Relaxed point defects in As2O5 (C2/c)

Each is one defect in a periodic cell, named by the atoms that it adds and removes. Nearby atoms may have rearranged, and its site needn't be the most stable one. Unless it was free, the lattice is the bulk crystal's, which may come from another functional.

As in place of one O atom (As25O59, charge +6, atomic moments summing to 0.9 μB), loosely relaxed in r2SCAN:
84
Lattice="6.329 -8.301 0.1209 2.7159 8.301 -6.0667 3.6131 8.301 6.1876" pbc="T T T"
As 7.862 2.011 -5.086
As 5.25 5.675 -4.49
O 7.393 2.452 -3.505
O 4.212 6.649 -3.55
O 6.07 4.678 -3.369
As 7.806 4.245 -3.026
As 4.793 8.259 -2.901
O 3.076 3.556 -2.669
O 9.496 3.713 -2.563
O 6.252 -0.557 -2.54
O 6.443 7.862 -2.451
O 4.968 9.993 -2.326
O 8.196 -2.569 -2.196
O 4.97 1.652 -2.215
O 8.21 5.794 -2.229
O 3.671 7.824 -1.616
As 7.055 -1.571 -1.452
O 3.813 -0.668 -1.474
O 7.016 -4.847 -1.376
As 3.792 2.637 -1.444
As 10.246 2.737 -1.406
O 7.052 3.517 -1.41
As 7.094 6.73 -1.367
O 10.185 7.507 -1.375
O 7.069 11.722 -1.388
As 7.095 1.688 -1.205
O 5.853 5.774 -0.713
O 5.983 -2.56 -0.576
O 2.687 1.65 -0.623
O 9.01 1.776 -0.623
O 8.894 9.692 -0.61
O 5.909 14.043 -0.607
O 1.404 -0.561 -0.34
O 7.795 -0.516 -0.299
O 4.59 3.637 -0.315
O 4.629 11.895 -0.269
O 4.407 -5.131 -0.147
O 7.785 7.547 -0.083
As 3.109 -0.018 0.037
As 3.237 8.277 0.087
As 6.384 12.428 0.086
As 6.677 -4.065 0.153
As 6.237 4.268 0.168
As 9.503 8.123 0.15
O 1.981 4.651 0.447
O 4.903 8.938 0.355
O 4.866 0.516 0.463
O 8.004 4.651 0.532
O 6.681 2.379 0.614
O 8.071 12.997 0.578
O 3.722 6.653 0.679
O 11.218 8.722 0.672
O 6.752 -5.768 0.837
O 3.632 -1.62 0.769
O 9.98 6.551 0.916
O 6.81 10.825 0.857
O 5.658 -3.5 1.493
O 2.423 0.654 1.604
As 2.647 5.714 1.612
As 5.657 9.838 1.614
O 5.683 13.115 1.634
O 8.852 0.666 1.667
As 5.582 1.44 1.67
O 5.658 4.835 1.68
As 8.797 5.613 1.708
O 8.873 8.894 1.708
O 7.724 -1.64 2.374
O 4.542 2.549 2.381
O 4.505 10.793 2.42
O 7.68 6.595 2.517
O 6.447 0.583 2.827
O 3.296 4.737 2.815
O 6.412 8.836 2.755
O 9.588 4.678 2.873
As 8.19 -0.071 3.203
As 4.999 4.153 3.201
As 8.09 8.226 3.192
As 4.957 12.4 3.16
O 3.568 7.639 3.436
O 6.743 3.54 3.54
O 5.493 5.745 3.931
O 8.584 1.533 3.988
As 7.27 2.393 4.642
As 4.326 6.739 4.67
